Relaxed surfaces of Na2Mn8Ca6Si15BH3O45 (P1)

Miller indices refer to the conventional cell with roughly a = 9.9 Å, b = 10.5 Å, c = 10.5 Å, alpha = 59.9°, beta = 104.9°, gamma = 97.5°. A slab's termination, or an adsorbate's site, needn't be the most stable one. Unless it was free, the lattice is the bulk crystal's, which may come from another functional.

A (010) slab (2 B, 12 Ca, 6 H, 16 Mn, 4 Na, 90 O and 30 Si atoms), relaxed in r2SCAN+U with the first 87 atoms held:
160
Lattice="9.9495 0 0 2.7669 10.1519 0 0 0 33.2094" pbc="T T F"
O 9.57 3.266 11.995
O 10.836 8.229 11.977
O 3.808 9.08 12.044
O 3.777 0.606 12.104
O 6.691 1.405 12.107
O 5.199 5.7 12.09
O 8.152 6.495 12.102
Ca 5.817 3.532 12.447
Ca 7.371 8.652 12.543
O 3.022 6.559 13.408
O 8.909 0.612 13.468
Si 7.351 0.993 13.492
Si 3.169 1.123 13.472
O 1.639 1.608 13.472
O 10.315 5.635 13.52
Si 8.762 6.087 13.51
Si 4.596 6.202 13.464
Mn 12.266 8.673 13.463
Mn 10.844 3.577 13.615
O 4.117 2.355 14.09
O 5.483 7.46 14.077
O 7.829 4.902 14.234
O 9.226 9.947 14.233
O 7.102 2.36 14.463
O 4.81 4.88 14.488
O 8.541 7.435 14.46
O 6.164 9.979 14.523
Si 8.045 3.532 15.121
Si 3.88 3.664 15.136
O 2.334 4.089 15.105
Mn 1.809 6.144 15.109
Si 5.206 8.739 15.136
O 3.65 9.145 15.092
Mn 10.234 1.067 15.249
Si 9.446 8.599 15.231
O 9.581 3.145 15.261
O 10.976 8.109 15.271
Na 6.44 6.157 16.132
Ca 5.092 0.942 16.168
H 7.439 3.848 16.448
O 4.51 3.158 16.503
O 8.694 0.588 16.612
O 5.719 8.291 16.556
O 8.749 9.009 16.598
O 1.732 1.275 16.718
O 3.004 6.471 16.74
H 10.014 5.822 16.784
Na 1.15 3.474 17.124
Ca 2.556 8.704 17.143
Si 8.052 1.043 17.989
O 6.526 1.547 17.956
O 5.226 5.552 18.049
O 7.885 6.493 18.018
Mn 7.172 8.538 18.019
O 3.881 0.49 18.107
Si 2.31 0.855 18.134
Mn 5.744 3.538 18.137
Si 3.705 6.053 18.117
Si 9.419 6.122 18.125
O 8.989 2.207 18.71
O 2.779 4.822 18.792
O 10.386 7.282 18.786
O 4.153 9.803 18.837
O 9.7 4.745 18.994
O 11.04 9.865 18.998
O 2.068 2.205 19.136
O 3.518 7.412 19.076
B 4.442 8.488 19.639
Mn 5.213 0.952 19.741
Si 8.761 3.544 19.684
O 7.215 3.986 19.678
Mn 6.501 6.091 19.7
O 5.799 8.131 19.694
Si 10.153 8.664 19.73
O 4.524 3.024 19.785
Si 2.97 3.457 19.764
O 8.596 9.032 19.767
Ca 10.177 0.951 20.597
Ca 1.679 6.095 20.684
H 3.944 8.774 20.803
O 9.38 3.087 21.078
O 2.352 3.938 21.145
O 10.881 8.276 21.096
O 3.743 0.557 21.192
O 6.696 1.352 21.204
O 5.088 5.616 21.206
O 8.002 6.414 21.208
Na 11.6 7.426 7.291
O 10.03 5.787 7.528
H 8.631 0.845 7.677
O 1.842 1.829 7.734
O 3.009 5.815 7.723
Ca 1.508 4.03 8.046
Si 9.423 6.269 8.9
O 3.872 0.461 8.981
Si 2.384 1.119 9.035
Si 8.116 1.202 9.012
O 6.599 1.704 8.965
O 7.922 6.822 8.972
O 5.298 5.449 9.09
Si 3.744 5.853 9.123
Mn 7.246 8.719 9.115
Mn 5.872 3.558 9.16
O 10.433 7.465 9.534
O 9.103 2.379 9.632
O 4.195 10.004 9.662
O 2.831 4.724 10.002
O 9.712 4.977 9.965
O 3.535 7.314 9.958
O 11.1 10.033 9.984
O 2.232 2.32 10.229
Mn 5.183 1.053 10.584
Si 8.876 3.703 10.629
Mn 6.643 6.144 10.61
O 5.937 8.191 10.648
Si 4.371 8.624 10.606
Si 10.238 8.752 10.587
O 8.674 9.155 10.626
O 4.505 3.069 10.654
B 3.118 3.398 10.732
O 7.307 4.056 10.672
Ca 0.393 1.102 11.534
Ca 11.579 6.109 11.512
H 2.731 3.667 11.936
Ca 7.124 8.537 21.541
Ca 5.933 3.524 21.616
O 1.616 1.415 22.548
Si 4.491 6.219 22.52
O 8.857 0.472 22.585
Si 7.282 0.874 22.597
Si 3.199 1.037 22.63
Mn 10.839 3.487 22.553
O 10.178 5.572 22.575
Si 8.606 5.947 22.589
O 2.925 6.633 22.574
Mn 12.148 8.599 22.743
O 5.347 7.548 22.947
O 7.768 4.662 23.225
O 4 2.357 23.316
O 9.203 9.762 23.264
O 7.074 2.16 23.647
O 4.691 4.97 23.619
O 8.378 7.252 23.62
O 6.147 9.888 23.685
Mn 0.304 0.983 24.094
Mn 11.513 6.028 24.096
O 9.555 2.856 24.247
O 2.207 4.165 24.205
Si 9.335 8.435 24.231
Si 5.183 8.619 24.24
O 3.666 9.223 24.218
Si 8.04 3.386 24.284
Si 3.744 3.715 24.283
O 10.856 7.916 24.329
O 5.62 7.76 25.495
Ca 5.898 5.482 25.595
H 8.808 8.818 25.558
Na 5.861 1.99 25.702
O 4.418 3.627 25.712
O 7.392 3.806 25.668

A (1-10) slab (2 B, 12 Ca, 6 H, 16 Mn, 4 Na, 90 O and 30 Si atoms), relaxed in r2SCAN+U with the first 77 atoms held:
160
Lattice="10.5222 0 0 -2.7279 13.1904 0 0 0 29.7734" pbc="T T F"
O 7.229 5.282 11.801
O -2.108 11.866 11.843
O 3.19 11.918 11.811
Mn 8.048 7.288 12.018
Mn 1.492 0.611 12.055
Mn 2.849 7.324 12.147
Mn 6.723 0.693 12.188
O 3.469 9.301 12.283
O 2.127 2.56 12.436
O 7.528 2.633 12.392
O -1.783 9.204 12.449
Si 1.943 4.085 12.87
Si 7.25 4.115 12.907
Si -2.105 10.684 12.927
Si 3.172 10.724 12.888
O 4.634 6.438 12.993
O -0.759 6.488 13.031
O 0.468 13.006 13.012
O 5.849 13.027 13.08
Ca 0.202 8.608 13.48
Na 5.339 8.684 13.458
Ca 4.034 1.907 13.628
Ca 9.379 2.002 13.659
O 1.724 10.714 13.745
O 0.551 4.199 13.774
O 5.844 4.163 13.813
O 6.999 10.713 13.794
O 3.215 4.311 13.959
O 8.479 4.373 14.006
Si 4.589 5.222 14.004
O 5.938 0.709 14.134
Si -0.673 5.304 14.115
O 1.98 7.293 14.14
O -0.904 10.991 14.079
O 4.333 11.018 14.071
Si 0.533 11.845 14.119
Si 5.78 11.821 14.153
H 7.303 7.328 14.313
H 0.854 0.754 14.564
H 4.722 5.674 15.426
Si 6.24 1.138 15.632
O -0.403 5.719 15.622
O 0.872 12.266 15.607
O 6.106 12.252 15.64
O 7.684 1.964 15.714
Si 2.192 7.671 15.668
Si 7.449 7.761 15.734
B 0.998 1.154 15.79
O 2.28 1.984 15.778
O 3.553 8.613 15.835
O -1.694 8.65 15.796
O -0.194 2.16 15.94
O 4.973 2.203 15.961
O 0.949 8.769 16
O 6.184 8.784 15.984
Ca 2.686 10.985 16.222
Ca 8.035 11.161 16.186
Ca 1.286 4.235 16.302
Na 6.702 4.235 16.329
O 0.986 0.101 16.718
O 2.263 6.482 16.747
O 7.419 6.518 16.726
O 3.52 13.147 16.731
Si 8.923 2.229 16.845
Si 3.541 2.256 16.843
Si -0.441 8.886 16.913
Si 4.795 8.858 16.914
O 3.323 3.775 17.296
O 8.67 3.69 17.409
O -0.664 10.381 17.4
Mn 9.252 5.675 17.546
O 4.562 10.333 17.453
Mn 5.339 12.302 17.597
Mn 0.042 12.409 17.551
Mn 3.953 5.674 17.741
O 3.625 1.146 17.996
O 8.863 1.081 17.977
H 2.366 0.881 7.663
O 8.617 6.548 7.886
O 7.206 0.023 7.987
H 3.518 7.458 8.004
Si 8.918 7.691 8.937
Si 2.389 1.428 9.029
O 8.932 2.104 9.018
O -0.207 8.596 8.975
Si 7.548 1.132 9.055
O 3.67 2.469 9.138
B 3.639 7.999 9.113
O 7.705 8.828 9.127
O 4.891 8.864 9.108
O 1.093 2.415 9.23
O 6.405 2.352 9.251
Ca 8.15 4.816 9.301
O 2.523 8.983 9.321
Ca 4.199 11.277 9.34
Ca 2.94 4.834 9.609
Na -1.456 10.754 9.79
Si 6.275 9.097 9.944
Si 1.047 9.042 10.013
O 2.434 0.264 10.137
Si -0.35 2.506 10.05
Si 5.034 2.618 10.116
O 3.673 6.92 10.141
O 8.972 6.789 10.316
O 6.247 10.696 10.259
O 7.672 0.247 10.419
O -0.528 4.078 10.39
O 4.931 4.211 10.427
O 0.745 10.565 10.471
Mn 0.115 6.008 11.148
Mn 5.407 6.193 11.055
Mn 1.29 12.461 11.06
Mn 6.604 12.587 11.148
O 6.295 8.08 11.223
O -0.305 1.477 11.314
O 4.89 1.571 11.335
O 0.972 7.973 11.274
O 1.986 5.173 11.689
O 4.798 7.659 17.98
O -0.456 7.77 18.063
O 7.147 11.393 18.411
O 0.565 4.977 18.534
O 1.848 11.499 18.463
Mn 5.415 0.377 18.65
O 5.74 4.872 18.589
Mn 6.598 6.823 18.644
Mn 0.277 0.527 18.673
Mn 1.389 6.983 18.661
O 0.796 2.404 19.34
O 7.094 8.749 19.346
O 8.326 6.037 19.358
O 2.077 8.894 19.363
O 4.37 12.723 19.376
O 3.066 6.164 19.467
O 5.887 2.282 19.575
Si 7.023 10.341 19.638
O -0.894 12.709 19.581
Si 1.869 10.461 19.717
Si 0.54 3.925 19.796
Si 5.744 3.873 19.876
Na 2.951 2.11 20.078
Ca -1.497 8.052 20.413
Ca 7.849 1.542 20.473
Ca 3.904 8.163 20.507
O 0.442 10.564 20.539
O 5.648 10.608 20.505
O 9.601 3.993 20.569
O -2.149 10.519 20.613
O 4.311 4.096 20.667
Si 8.432 5.165 20.748
Si -0.86 11.551 20.696
Si 4.495 11.797 20.722
O 7.057 4.216 20.837
O 3.117 10.838 20.76
O 1.748 4.373 20.852
Si 3.141 5.278 20.855
O 8.729 6.31 21.796
O 4.833 12.894 21.806
O 3.481 6.419 21.892
H -0.843 12.122 22.054

A (110) slab (2 B, 12 Ca, 6 H, 16 Mn, 4 Na, 90 O and 30 Si atoms), relaxed in r2SCAN+U with the first 62 atoms held:
160
Lattice="10.5222 0 0 2.5617 13.2664 0 0 0 28.0001" pbc="T T F"
O 7.701 5.088 11.633
O 6.296 11.745 11.646
O 2.534 5.069 11.677
O 11.583 11.761 11.659
O 3.665 11.605 11.824
O 8.939 11.564 11.789
O 5.008 4.917 11.862
O 10.412 4.854 11.885
Na 5.45 9.227 11.88
Ca 1.584 2.8 11.956
Ca 10.836 9.254 11.955
Ca 6.762 2.775 12.052
O 2.373 0.573 12.639
O 7.589 0.583 12.576
O 6.353 7.176 12.58
O 11.591 7.161 12.646
Si 8.968 4.817 12.714
B 3.726 4.973 12.689
Si 7.56 11.55 12.681
Si 2.304 11.488 12.774
O 8.666 3.343 13.222
H 3.582 3.77 13.154
O 2.092 9.983 13.233
H 7.415 10.154 13.188
Mn 9.451 1.4 13.341
Mn 2.961 7.991 13.308
Mn 4.22 1.273 13.43
Mn 8.16 7.864 13.35
O 3.714 5.956 13.692
O 8.976 5.976 13.835
O 7.531 12.606 13.869
O 12.897 12.629 13.904
O 0.783 2.337 14.149
O 4.746 8.883 14.148
O 9.875 8.918 14.096
O 5.923 2.27 14.173
Mn 5.498 6.835 14.528
Mn 10.794 6.886 14.633
Mn 6.802 0.204 14.667
Mn 1.503 0.399 14.658
O 10.231 11.546 14.726
O 1.04 4.934 14.787
O 6.328 4.901 14.774
H 4.834 11.353 14.781
Si 9.96 10.063 15.221
O 8.646 1.129 15.324
Si 5.989 3.437 15.274
Si 0.714 3.472 15.296
Si 4.701 9.958 15.308
O 3.347 1.163 15.374
O 2.109 7.697 15.434
O 7.341 7.754 15.365
Ca 2.968 5.538 15.847
Ca 8.142 5.583 16.021
O 4.551 3.443 16.129
O 9.789 3.433 16.102
O 3.327 9.961 16.22
O 8.591 10.004 16.156
Na 6.814 12.331 16.17
Ca 11.92 12.304 16.172
O 11.185 9.781 16.341
O 5.955 9.823 16.375
O 2.276 1.901 7.521
O 5.954 8.72 7.478
O 7.455 1.555 7.583
O 11.276 8.416 7.597
H 7.433 4.102 7.936
Mn 2.903 0.123 8.108
O 2.246 4.657 8.137
Mn 1.517 6.642 8.1
O 11.5 11.179 8.102
O 6.107 11.41 8.138
Mn 10.869 13.123 8.076
Mn 6.606 7.081 8.267
Si 2.156 3.099 8.541
Si 7.419 2.756 8.596
Si 11.204 9.655 8.562
Si 5.865 9.878 8.55
O 3.349 7.382 8.754
O 10.039 0.571 8.915
O 8.464 7.353 8.943
O 4.675 0.651 9.002
O 9.754 9.721 9.427
O 4.425 9.796 9.414
Ca 8.004 11.87 9.448
O 0.83 2.908 9.549
Ca 2.775 11.77 9.54
O 6.105 2.841 9.615
O 8.718 2.81 9.637
Na 9.339 5.335 9.64
O 3.44 2.97 9.678
Ca 3.842 5.393 9.74
O 7.133 9.592 9.69
Si 3.315 8.579 9.813
O 1.868 9.458 9.794
Si 4.727 1.945 9.923
Si 10.089 1.869 9.852
Si 8.535 8.652 9.862
O 5.984 6.262 9.97
O 9.941 13.014 9.973
O 4.643 13.099 10.021
O 11.39 6.426 10.066
O 3.6 8.096 11.301
O 10.274 1.554 11.419
O 8.783 8.4 11.428
O 4.824 1.66 11.503
Si 6.264 5.959 11.527
Si 4.901 12.674 11.52
Si 10.196 12.661 11.497
Si 11.64 5.967 11.56
O 7.174 3.108 16.423
O 1.927 3.159 16.427
Si 3.348 2.313 16.494
Si 8.635 2.273 16.458
O 4.773 6.749 16.536
Si 2.064 8.878 16.51
Si 7.368 8.919 16.475
O 10.018 6.75 16.584
O 3.497 13.187 16.587
O 6.192 0.101 16.678
O 8.93 1.781 17.928
O 3.712 1.965 18.013
O 7.671 8.513 17.982
Si 4.987 6.373 18.072
Si 10.212 6.367 18.125
O 2.278 8.554 18.054
O 6.344 5.399 18.22
Si 3.646 12.969 18.174
Si 8.929 13.001 18.219
O 1.069 5.424 18.311
Ca 5.712 3.037 18.387
Na 10.874 3.008 18.385
O 3.72 5.322 18.433
O 8.955 5.314 18.437
Ca 9.633 9.713 18.45
O 4.979 11.95 18.421
O 10.398 12.131 18.383
O 12.772 12.082 18.513
Ca 4.257 9.633 18.553
O 7.763 11.837 18.587
O 1.215 1.01 19.072
O 5.035 7.615 19.063
O 10.224 7.625 19.104
O 6.312 1.01 19.189
B 11.573 12.536 19.154
Si 7.592 5.242 19.398
Si 2.349 5.406 19.377
Si 6.339 11.703 19.481
Mn 3.048 1.233 19.774
O 7.406 3.696 19.835
Mn 8.134 1.778 19.869
Mn 6.831 8.211 19.881
O 6.141 10.163 19.877
H 2.29 4.026 19.978
Mn 11.936 8.268 20.002
O 8.956 0.023 20.215
H 11.288 9.885 20.2
O 7.486 6.43 20.423
O 2.302 6.565 20.429
O 6.274 12.866 20.553
